Relaxed surfaces of ReSeS (P-1)

Miller indices refer to the conventional cell with roughly a = 6.6 Å, b = 6.6 Å, c = 6.6 Å, alpha = 121.0°, beta = 88.3°, gamma = 106.4°. A slab's termination, or an adsorbate's site, needn't be the most stable one. Unless it was free, the lattice is the bulk crystal's, which may come from another functional.

A (100) slab (8 Re, 8 S and 8 Se atoms), relaxed in r2SCAN+rVV10:
24
Lattice="6.4892 0 0 3.1933 5.7136 0 0 0 24.6278" pbc="T T F"
Se 1.624 1.093 7.252
Se 4.774 1.355 7.439
S 6.487 3.983 7.795
S 3.094 4.165 7.982
Re 6.635 1.834 9.082
Re 2.981 1.979 9.116
Re 4.977 5.233 9.146
Re 7.811 5.38 9.179
S 4.864 3.048 10.279
S 7.961 3.232 10.459
Se 6.478 0.14 10.826
Se 3.143 0.404 11.012
Se 6.386 2.595 13.616
Se 3.051 2.858 13.801
S 4.761 5.48 14.169
S 7.858 5.664 14.349
Re 4.911 3.332 15.448
Re 6.548 1.019 15.512
Re 2.893 1.164 15.545
Re 7.745 3.478 15.482
S 3.139 4.547 16.646
S 6.235 4.728 16.833
Se 4.755 1.643 17.188
Se 1.416 1.905 17.376
